Relaxed structures from a DFT study of one H2 molecule on free-standing monolayer h-BN with a ten-atom hole (two fused rings) whose 8 rim atoms each carry one H; the relaxed defect's two sides differ

They can include metastable forms, forms that only their symmetry keeps from distorting, and reference structures, such as a clean host or a free molecule. Many lattices were held, and may come from another functional. Learned potentials proposed many of the starting structures, and made any amorphous part.

A sheet (43 B, 10 H and 43 N atoms), relaxed in r2SCAN+rVV10:
96
Lattice="14.9898 8.6544 0 -14.9898 8.6544 0 0 0 14" pbc="T T F"
N -3.138 1.812 5.938
H -0.886 1.894 5.878
B -1.898 2.531 5.927
H 12.907 8.476 5.881
B 11.849 9.034 5.931
B -4.391 2.536 5.992
H 0.624 3.02 6.022
N -4.38 3.972 6.016
N -1.88 3.958 5.976
N 0.625 4.026 6.034
B -3.129 4.69 6.01
B -0.625 4.693 6.014
N -3.126 6.13 6.044
N -0.63 6.136 6.047
B 10.613 6.85 6.024
N 10.623 8.305 5.985
B 9.365 9.02 6.018
N 9.36 10.462 6.02
N -3.174 14.756 6.042
H -2.303 15.26 6.029
N -6.874 3.969 6.094
B -5.629 4.694 6.068
B 1.874 4.696 6.097
B 4.378 4.695 6.148
B 6.872 4.692 6.13
N -5.624 6.133 6.094
N 1.876 6.138 6.099
N 4.374 6.135 6.122
N 6.869 6.134 6.101
N 9.362 6.133 6.059
B -6.873 6.854 6.148
B -4.375 6.852 6.079
B -1.877 6.854 6.058
B 0.623 6.853 6.085
B 3.123 6.857 6.118
B 5.621 6.856 6.109
B 8.117 6.854 6.069
N -4.375 8.293 6.102
N -1.877 8.294 6.09
N 0.623 8.295 6.115
N 3.123 8.297 6.131
N 5.621 8.297 6.107
N 8.119 8.298 6.054
B -5.624 9.015 6.133
B -3.126 9.014 6.103
B -0.627 9.013 6.119
B 1.872 9.016 6.144
B 4.371 9.018 6.133
B 6.869 9.018 6.086
N -5.624 10.456 6.136
N -3.126 10.454 6.12
N 6.867 10.46 6.098
B -4.376 11.176 6.122
B -1.877 11.171 6.144
B 5.619 11.18 6.148
B 8.111 11.183 6.071
N -6.872 12.623 6.127
N -4.377 12.616 6.107
B -5.623 13.344 6.096
B -3.129 13.339 6.101
B 3.149 2.545 6.231
N 3.129 3.969 6.156
N 5.623 3.971 6.165
B -8.122 4.69 6.155
N -8.117 6.131 6.185
B -9.366 6.852 6.249
N -6.872 8.295 6.163
B -8.121 9.017 6.206
N -8.119 10.461 6.194
N -0.627 10.454 6.157
N 1.872 10.456 6.186
N 4.37 10.459 6.161
B -9.364 11.184 6.208
B -6.871 11.18 6.152
B 0.623 11.172 6.2
B 3.121 11.18 6.201
N -1.872 12.615 6.156
N 5.622 12.62 6.184
B -0.629 13.309 6.227
B 4.374 13.34 6.247
H 2.112 1.95 6.268
N -10.604 6.123 6.292
N -9.366 8.297 6.26
B -10.619 9.015 6.311
N -10.618 10.468 6.263
N 0.616 12.616 6.256
N 3.123 12.618 6.254
B 1.874 13.344 6.304
H -0.632 14.505 6.265
B -11.854 6.844 6.367
N -11.824 8.267 6.398
H -12.696 8.77 6.436
N 1.919 14.762 6.392
H 1.047 15.266 6.429
H 14.903 8.702 7.69
H 0.428 17.037 8.122

A sheet (43 B, 10 H and 43 N atoms), relaxed in r2SCAN+rVV10:
96
Lattice="14.9898 8.6544 0 -14.9898 8.6544 0 0 0 14" pbc="T T F"
N -11.823 8.261 6.01
H -12.696 8.764 5.981
N 1.92 14.756 6.027
H 1.048 15.26 6
B 3.137 15.493 6.042
H 2.115 1.945 6.102
B 3.152 2.539 6.146
B -9.364 6.845 6.142
N -9.364 8.29 6.133
B -10.618 9.009 6.086
N -10.615 10.461 6.128
B 1.875 13.339 6.114
N 4.386 14.771 6.109
N 3.132 3.963 6.215
N 5.625 3.965 6.227
B 4.38 4.689 6.237
N -8.116 6.125 6.194
B -6.871 6.847 6.223
N -6.87 8.289 6.217
B -8.119 9.01 6.182
B -5.622 9.008 6.246
N -0.625 10.448 6.248
N -8.117 10.454 6.199
N 1.874 10.45 6.224
N 4.372 10.453 6.241
B -9.362 11.178 6.185
B -6.869 11.174 6.241
B 0.625 11.166 6.214
B 3.123 11.174 6.208
B 5.62 11.174 6.242
N 0.618 12.611 6.167
N 3.124 12.612 6.157
N 5.624 12.613 6.206
B -0.627 13.303 6.197
B 4.375 13.334 6.155
B 6.869 13.338 6.22
H -0.629 14.499 6.174
H -0.883 1.885 6.311
B -1.895 2.523 6.313
H 0.625 3.013 6.283
N -4.378 3.965 6.298
N -1.878 3.951 6.306
N 0.626 4.019 6.284
B -5.627 4.687 6.274
B -3.127 4.683 6.299
B -0.624 4.686 6.295
B 1.876 4.69 6.256
B 6.874 4.685 6.261
N -5.622 6.127 6.258
N -3.124 6.123 6.289
N -0.628 6.129 6.289
N 1.878 6.132 6.269
N 4.376 6.129 6.268
N 6.871 6.127 6.286
N 9.363 6.127 6.306
B -4.373 6.846 6.272
B -1.875 6.847 6.287
B 0.625 6.847 6.278
B 5.623 6.85 6.281
B 8.119 6.848 6.303
B 10.615 6.844 6.32
B 3.125 6.851 6.268
N -4.373 8.287 6.265
N -1.875 8.287 6.278
N 0.625 8.289 6.269
N 3.125 8.291 6.267
N 5.623 8.291 6.285
N 8.121 8.292 6.309
N 10.625 8.298 6.325
H 12.912 8.47 6.324
B -3.124 9.007 6.272
B -0.625 9.006 6.267
B 1.874 9.009 6.255
B 4.373 9.012 6.266
B 6.871 9.012 6.293
B 9.367 9.014 6.316
B 11.853 9.027 6.324
N -5.622 10.45 6.254
N -3.124 10.448 6.271
N 6.869 10.453 6.278
N 9.363 10.456 6.308
N 11.856 10.459 6.32
B -4.374 11.17 6.27
B -1.875 11.164 6.258
B 8.113 11.177 6.284
B 10.601 11.183 6.31
N -6.87 12.616 6.266
N -4.376 12.609 6.283
N -1.87 12.608 6.253
N 8.118 12.617 6.262
B -5.621 13.337 6.288
B -3.128 13.332 6.286
N -3.172 14.749 6.319
H -2.301 15.254 6.325
H -14.821 8.593 7.807
H -14.192 8.256 8.02

A sheet (43 B, 10 H and 43 N atoms), relaxed in r2SCAN+rVV10:
96
Lattice="14.9898 8.6544 0 -14.9898 8.6544 0 0 0 14" pbc="T T F"
H -14.571 8.416 5.875
H -0.089 0.065 6.327
N -11.826 8.264 7.608
H -12.699 8.767 7.571
N 1.917 14.759 7.609
H 1.045 15.264 7.572
B 3.134 15.496 7.636
N -9.368 8.294 7.743
B -10.622 9.012 7.695
N -10.62 10.465 7.745
N 0.614 12.614 7.744
N 3.12 12.616 7.746
B 1.871 13.342 7.696
H -0.634 14.502 7.733
N 4.383 14.775 7.708
H 2.11 1.947 7.751
B 3.147 2.542 7.781
N 5.621 3.968 7.837
N -8.119 6.128 7.813
B -9.368 6.849 7.751
B -6.875 6.851 7.849
N -6.874 8.293 7.835
B -8.123 9.014 7.795
N -8.121 10.458 7.807
N -0.629 10.452 7.84
N 1.87 10.453 7.814
N 4.368 10.457 7.838
B -9.366 11.181 7.797
B -6.873 11.178 7.845
B 0.621 11.17 7.799
B 3.119 11.178 7.799
B 5.616 11.178 7.85
N -1.874 12.612 7.838
N 5.62 12.617 7.815
B -0.631 13.307 7.77
B 4.372 13.338 7.753
B 6.865 13.342 7.842
N 3.127 3.966 7.851
B -5.631 4.691 7.929
B 1.872 4.693 7.909
B 4.375 4.693 7.855
B 6.87 4.689 7.868
N -5.626 6.13 7.902
N 1.874 6.136 7.902
N 4.371 6.133 7.878
N 6.867 6.131 7.896
N 9.36 6.131 7.931
B -4.377 6.85 7.917
B -1.879 6.851 7.94
B 0.621 6.851 7.915
B 3.121 6.854 7.882
B 5.619 6.853 7.889
B 8.114 6.851 7.924
N -4.377 8.291 7.894
N -1.879 8.291 7.907
N 0.621 8.293 7.884
N 3.121 8.295 7.867
N 5.618 8.295 7.89
N 8.116 8.295 7.939
B -5.626 9.012 7.863
B -3.129 9.011 7.893
B -0.629 9.01 7.878
B 1.87 9.013 7.855
B 4.369 9.016 7.865
B 6.867 9.016 7.91
N -5.626 10.454 7.86
N -3.128 10.452 7.875
N 6.865 10.457 7.898
B -4.378 11.174 7.873
B -1.879 11.168 7.851
B 8.109 11.181 7.925
N -6.874 12.62 7.869
N -4.38 12.613 7.885
N 8.114 12.621 7.902
B -5.625 13.341 7.897
B -3.132 13.337 7.889
N -3.175 14.754 7.945
H 0.621 3.017 7.985
N -4.382 3.97 7.98
N -1.883 3.956 8.024
N 0.623 4.023 7.971
B -3.131 4.687 7.987
B -0.628 4.691 7.987
N -3.129 6.128 7.953
N -0.632 6.133 7.952
B 10.611 6.848 7.964
N 10.62 8.302 8.005
B 9.362 9.018 7.974
N 9.358 10.46 7.974
B 10.597 11.188 8.004
H -2.305 15.258 7.958
H -0.889 1.891 8.125
B -1.901 2.529 8.073
H 12.905 8.473 8.111
B 11.847 9.031 8.061
N 11.85 10.464 8.057

A sheet (43 B, 8 H and 43 N atoms), relaxed in r2SCAN+rVV10:
94
Lattice="14.9898 8.6544 0 -14.9898 8.6544 0 0 0 14" pbc="T T F"
N -3.136 1.811 6.817
H -0.884 1.89 6.796
B -4.389 2.535 6.843
B -1.896 2.529 6.813
N -1.88 3.957 6.832
N 10.623 8.305 6.838
H 12.911 8.476 6.799
B 11.852 9.033 6.816
H 0.621 3.02 6.851
N -6.874 3.969 6.913
N -4.379 3.972 6.857
N 0.625 4.026 6.86
N 3.13 3.97 6.947
N 5.623 3.971 6.948
B -5.628 4.693 6.891
B -3.128 4.689 6.851
B -0.626 4.693 6.851
B 1.874 4.697 6.902
B 4.378 4.696 6.936
B 6.872 4.692 6.919
N -5.624 6.133 6.906
N -3.126 6.13 6.868
N -0.63 6.136 6.87
N 1.876 6.139 6.902
N 4.374 6.136 6.914
N 6.869 6.134 6.899
N 9.362 6.133 6.875
B -6.873 6.854 6.947
B -4.375 6.852 6.89
B -1.877 6.853 6.875
B 0.623 6.854 6.892
B 3.124 6.857 6.914
B 5.621 6.856 6.907
B 8.117 6.854 6.881
B 10.613 6.851 6.858
N -4.375 8.293 6.901
N -1.877 8.294 6.893
N 0.623 8.295 6.913
N 3.123 8.298 6.926
N 5.621 8.298 6.909
N 8.119 8.298 6.875
B -5.624 9.015 6.924
B -3.127 9.013 6.9
B -0.627 9.012 6.916
B 1.873 9.016 6.937
B 4.371 9.019 6.931
B 6.869 9.018 6.898
B 9.365 9.02 6.856
N -5.624 10.456 6.921
N -3.126 10.454 6.91
N -0.627 10.454 6.946
N 6.867 10.46 6.912
N 9.361 10.462 6.859
B -6.871 11.18 6.936
B -4.376 11.176 6.911
B -1.877 11.17 6.934
B 8.112 11.183 6.894
N -6.872 12.623 6.914
N -4.378 12.615 6.902
N -1.873 12.614 6.948
B -5.623 13.343 6.895
B -3.13 13.339 6.906
N -3.174 14.756 6.87
H -2.304 15.262 6.862
B 3.15 2.546 7.014
B -8.122 4.69 6.961
N -8.118 6.131 6.982
B -9.366 6.852 7.036
N -9.366 8.297 7.04
N -6.873 8.295 6.953
B -8.121 9.017 6.989
N -10.617 10.468 7.039
N -8.119 10.46 6.973
N 1.872 10.456 6.976
N 4.37 10.459 6.96
B -9.364 11.184 6.986
B 0.623 11.172 6.987
B 3.121 11.18 6.994
B 5.619 11.18 6.953
N 0.616 12.616 7.042
N 3.122 12.619 7.045
N 5.622 12.62 6.985
B -0.629 13.308 7.015
B 4.374 13.34 7.039
H 2.113 1.952 7.05
N -10.605 6.123 7.078
B -11.855 6.845 7.145
B -10.62 9.015 7.086
B 1.873 13.344 7.09
H -0.633 14.504 7.051
N -11.825 8.267 7.168
H -12.696 8.772 7.201
N 1.918 14.762 7.171
H 1.045 15.264 7.204
